Monoclinic Ba2Ag2HfSe4S from first principles

Ba2Ag2HfSe4S was modelled from Sr2Ag2ZrS5 (C2/m; itself a constructed crystal) by replacing 80% of the S by Se in an ordered pattern, then replacing Sr by Ba, then replacing Zr by Hf.

How was it computed?
PBEsol: plane-wave DFT (VASP), gave the structure
HSE06: hybrid DFT (VASP), at the PBEsol geometry
PET-OMAD-S: machine-learned potential, relaxed for itself
r2SCAN: meta-GGA DFT (VASP), at the PBEsol geometry

Computing times, on virtual CPUs of a shared Intel Xeon server
Method | k-points | One run
PBEsol (VASP) | 8×8×8 | 4.2 min on 8 CPUs
r2SCAN (VASP) | 8×8×8 | 9.2 min on 8 CPUs
TASK (VASP) | 8×8×8 | 9.3 min on 6 CPUs
HSE06 (VASP) | 4×4×4 | 47 min on 16 CPUs
PET-OMAD-S | n/a | under 1 s on 1 CPU
One run is the wall time to compute the 10-atom cell from scratch, at fixed geometry with those k-points, plus any analysis of its bands, orbitals and charges, which differs between methods.

The formation energy's elemental references include the S8 molecule.

Where are the atoms?
Monoclinic, Cm (No. 8), with a = 13.218 Å, b = 4.047 Å, c = 10.743 Å, β = 119.1°
Se 2a (0.5006, 0, 0.5003), 2a (0.8428, 0, 0.7276), 2a (0.1590, 0, 0.2724), 2a (0.3902, 0, 0.0461)
S 2a (0.6056, 0, 0.9558)
Ba 2a (0.8463, 0, 0.2536), 2a (0.1503, 0, 0.7461)
Hf 2a (0.0052, 0, 0.9987)
Ag 2a (0.6614, 0, 0.4290), 2a (0.3385, 0, 0.5703)

Hf has 2 S at 2.58 and 4 Se at 2.64 to 2.72 Å.

What does the calculation predict?
Band gap (eV): PBEsol gives 0.05, HSE06 gives 0.85, r2SCAN gives 0.38
Formation energy (eV/atom): PBEsol gives −1.281, PET-OMAD-S gives −1.267
Volume per atom (Å³): PBEsol gives 25.11, PET-OMAD-S gives 25.17
Bulk modulus (GPa): PET-OMAD-S gives 57
Harmonic-mean electron mass (m_e): r2SCAN gives 0.449
Harmonic-mean hole mass (m_e): r2SCAN gives 0.38

What is known of its stability?
At 0 K, PET-OMAD-S finds no imaginary vibration in a supercell of 80 atoms.